Relaxed structures from a DFT study of CH3O adsorbed on Al/Ir-terminated IrAl(110)

They can include metastable forms and reference structures, such as a clean host or a free molecule. Learned potentials proposed many of the starting structures, and made any amorphous part.

A slab (Al32CH3Ir32O), relaxed in rev-vdW-DF2 with the first 32 atoms held:
69
Lattice="10.4141 0 0 -3.4714 9.8185 0 0 0 22.5" pbc="T T F"
Ir 0.868 1.227 6
Al 3.471 1.227 6
Ir 6.075 1.227 6
Al 8.678 1.227 6
Al 0 3.682 6
Ir 2.603 3.682 6
Al 5.207 3.682 6
Ir 7.81 3.682 6
Ir -0.868 6.136 6
Al 1.736 6.136 6
Ir 4.339 6.136 6
Al 6.943 6.136 6
Al -1.736 8.591 6
Ir 0.868 8.591 6
Al 3.471 8.591 6
Ir 6.075 8.591 6
Al 0 0 8.126
Ir 2.603 0 8.126
Al 5.207 0 8.126
Ir 7.81 0 8.126
Ir -0.868 2.455 8.126
Al 1.736 2.455 8.126
Ir 4.339 2.455 8.126
Al 6.943 2.455 8.126
Al -1.736 4.909 8.126
Ir 0.868 4.909 8.126
Al 3.471 4.909 8.126
Ir 6.075 4.909 8.126
Ir -2.603 7.364 8.126
Al 0 7.364 8.126
Ir 2.603 7.364 8.126
Al 5.207 7.364 8.126
Ir 0.864 1.226 10.198
Ir 2.603 3.682 10.203
Ir 7.808 3.681 10.2
Ir -0.867 6.136 10.197
Ir 4.339 6.141 10.198
Ir 0.868 8.594 10.2
Ir 6.086 8.583 10.185
Al 3.462 1.224 10.264
Ir 6.061 1.237 10.264
Al 8.677 1.23 10.259
Al -0.001 3.683 10.275
Al 5.207 3.692 10.264
Al 1.734 6.137 10.275
Al 6.948 6.139 10.27
Al -1.736 8.586 10.27
Al 3.469 8.591 10.259
Ir 4.41 9.768 12.242
Ir 9.528 2.449 12.28
Ir 4.203 2.551 12.251
Ir 0.848 4.923 12.279
Ir 6.087 4.911 12.266
Ir -2.597 7.359 12.282
Ir 2.603 7.383 12.28
Ir -0.865 9.806 12.266
Al 6.952 2.448 12.531
Al 1.68 2.459 12.518
Al 8.677 4.909 12.54
Al 3.448 4.96 12.518
Al 5.221 7.348 12.542
Al -0.001 7.365 12.54
Al -3.452 9.81 12.542
Al 1.745 9.812 12.531
O 5.622 1.548 13.716
C 5.396 1.709 15.143
H 4.403 1.308 15.388
H 5.439 2.779 15.386
H 6.179 1.157 15.682

A slab (Al32CH3Ir32O), relaxed in rev-vdW-DF2 with the first 32 atoms held:
69
Lattice="10.4141 0 0 -3.4714 9.8185 0 0 0 22.5" pbc="T T F"
Ir 0.868 1.227 6
Al 3.471 1.227 6
Ir 6.075 1.227 6
Al 8.678 1.227 6
Al 0 3.682 6
Ir 2.603 3.682 6
Al 5.207 3.682 6
Ir 7.81 3.682 6
Ir -0.868 6.136 6
Al 1.736 6.136 6
Ir 4.339 6.136 6
Al 6.943 6.136 6
Al -1.736 8.591 6
Ir 0.868 8.591 6
Al 3.471 8.591 6
Ir 6.075 8.591 6
Al 0 0 8.126
Ir 2.603 0 8.126
Al 5.207 0 8.126
Ir 7.81 0 8.126
Ir -0.868 2.455 8.126
Al 1.736 2.455 8.126
Ir 4.339 2.455 8.126
Al 6.943 2.455 8.126
Al -1.736 4.909 8.126
Ir 0.868 4.909 8.126
Al 3.471 4.909 8.126
Ir 6.075 4.909 8.126
Ir -2.603 7.364 8.126
Al 0 7.364 8.126
Ir 2.603 7.364 8.126
Al 5.207 7.364 8.126
Ir 0.858 1.229 10.192
Ir 6.074 1.231 10.192
Ir 2.591 3.703 10.231
Ir 7.807 3.683 10.203
Ir -0.858 6.119 10.209
Ir 4.33 6.134 10.211
Ir 0.86 8.599 10.189
Ir 6.073 8.592 10.195
Al 3.467 1.231 10.254
Al 8.672 1.229 10.263
Al -0.007 3.689 10.307
Al 5.204 3.686 10.285
Al 1.736 6.142 10.265
Al 6.94 6.137 10.264
Al -1.74 8.587 10.276
Al 3.481 8.612 10.261
Ir 2.593 7.432 12.227
Ir 2.601 0.014 12.272
Ir 7.819 0.029 12.284
Ir 4.313 2.432 12.262
Ir 9.516 2.42 12.284
Ir 6.078 4.934 12.286
Ir 0.808 5.039 12.309
Ir 7.784 7.363 12.273
Al 1.696 2.429 12.407
Al 5.214 0.026 12.538
Al 6.908 2.465 12.531
Al 8.671 4.904 12.519
Al -0.045 7.428 12.496
Al 5.195 7.391 12.516
Al 6.939 9.798 12.54
Al 3.548 4.881 12.645
O 2.284 4.897 13.964
H 2.044 3.129 15.078
C 2.084 4.227 15.21
H 1.14 4.571 15.653
H 2.924 4.47 15.879

A slab (Al32CH3Ir32O), relaxed in rev-vdW-DF2 with the first 32 atoms held:
69
Lattice="10.4141 0 0 -3.4714 9.8185 0 0 0 22.5" pbc="T T F"
Ir 0.868 1.227 6
Al 3.471 1.227 6
Ir 6.075 1.227 6
Al 8.678 1.227 6
Al 0 3.682 6
Ir 2.603 3.682 6
Al 5.207 3.682 6
Ir 7.81 3.682 6
Ir -0.868 6.136 6
Al 1.736 6.136 6
Ir 4.339 6.136 6
Al 6.943 6.136 6
Al -1.736 8.591 6
Ir 0.868 8.591 6
Al 3.471 8.591 6
Ir 6.075 8.591 6
Al 0 0 8.126
Ir 2.603 0 8.126
Al 5.207 0 8.126
Ir 7.81 0 8.126
Ir -0.868 2.455 8.126
Al 1.736 2.455 8.126
Ir 4.339 2.455 8.126
Al 6.943 2.455 8.126
Al -1.736 4.909 8.126
Ir 0.868 4.909 8.126
Al 3.471 4.909 8.126
Ir 6.075 4.909 8.126
Ir -2.603 7.364 8.126
Al 0 7.364 8.126
Ir 2.603 7.364 8.126
Al 5.207 7.364 8.126
Ir 0.868 1.223 10.198
Ir 6.074 1.228 10.197
Ir 2.604 3.682 10.203
Ir 7.813 3.683 10.2
Ir 4.343 6.138 10.198
Ir 0.867 8.588 10.2
Ir 6.063 8.599 10.185
Al 3.473 1.226 10.275
Al 8.673 1.225 10.27
Al 0 3.672 10.264
Al 5.208 3.681 10.275
Ir -0.854 6.127 10.264
Al 1.745 6.14 10.264
Al 6.944 6.134 10.259
Al -1.733 8.591 10.259
Al 3.472 8.597 10.27
Ir 7.739 7.414 12.242
Ir 7.804 0.004 12.282
Ir 4.359 2.44 12.28
Ir 9.534 2.453 12.266
Ir 1.005 4.813 12.251
Ir 6.093 4.915 12.28
Ir 2.601 7.375 12.266
Ir -0.867 9.799 12.28
Al 10.4 0.015 12.542
Al 1.759 2.403 12.518
Al 6.944 2.454 12.54
Al 3.528 4.904 12.518
Al 8.669 4.916 12.53
Al -0.01 7.371 12.532
Al 5.188 7.372 12.542
Al 1.737 9.817 12.54
O -0.415 5.815 13.715
C -0.191 5.655 15.142
H -0.229 4.585 15.385
H 0.799 6.062 15.389
H -0.979 6.201 15.679

A slab (Al32CH3Ir32O), relaxed in rev-vdW-DF2 with the first 32 atoms held:
69
Lattice="10.4141 0 0 -3.4714 9.8185 0 0 0 22.5" pbc="T T F"
Ir 0.868 1.227 6
Al 3.471 1.227 6
Ir 6.075 1.227 6
Al 8.678 1.227 6
Al 0 3.682 6
Ir 2.603 3.682 6
Al 5.207 3.682 6
Ir 7.81 3.682 6
Ir -0.868 6.136 6
Al 1.736 6.136 6
Ir 4.339 6.136 6
Al 6.943 6.136 6
Al -1.736 8.591 6
Ir 0.868 8.591 6
Al 3.471 8.591 6
Ir 6.075 8.591 6
Al 0 0 8.126
Ir 2.603 0 8.126
Al 5.207 0 8.126
Ir 7.81 0 8.126
Ir -0.868 2.455 8.126
Al 1.736 2.455 8.126
Ir 4.339 2.455 8.126
Al 6.943 2.455 8.126
Al -1.736 4.909 8.126
Ir 0.868 4.909 8.126
Al 3.471 4.909 8.126
Ir 6.075 4.909 8.126
Ir -2.603 7.364 8.126
Al 0 7.364 8.126
Ir 2.603 7.364 8.126
Al 5.207 7.364 8.126
Ir 0.867 1.228 10.199
Ir 6.064 1.238 10.194
Al 8.671 1.233 10.243
Ir 2.603 3.682 10.199
Ir 7.802 3.705 10.234
Ir -0.893 6.138 10.234
Al 1.728 6.142 10.243
Ir 4.329 6.129 10.199
Al 6.933 6.143 10.233
Ir 0.854 8.598 10.194
Ir 6.08 8.603 10.2
Al 3.464 1.233 10.257
Al 0.009 3.675 10.289
Al 5.194 3.684 10.307
Al -1.743 8.602 10.308
Al 3.462 8.598 10.285
Ir 2.627 0.05 12.292
Ir 7.8 0.053 12.272
Ir 4.3 2.416 12.292
Ir 9.512 2.392 12.273
Ir 0.916 4.963 12.272
Ir 5.992 5.052 12.274
Ir 2.55 7.356 12.272
Ir 7.644 7.392 12.276
Al 0.015 -0.001 12.546
Al 1.691 2.486 12.533
Al 6.884 2.477 12.466
Al -1.563 4.787 12.499
Al 3.476 4.894 12.548
Al -0.04 7.412 12.464
Al 5.076 7.455 12.499
Al 1.75 9.809 12.539
O 7.784 5.563 13.755
C 7.803 5.571 15.193
H -1.661 6.003 15.541
H 6.961 6.179 15.549
H 7.705 4.538 15.561
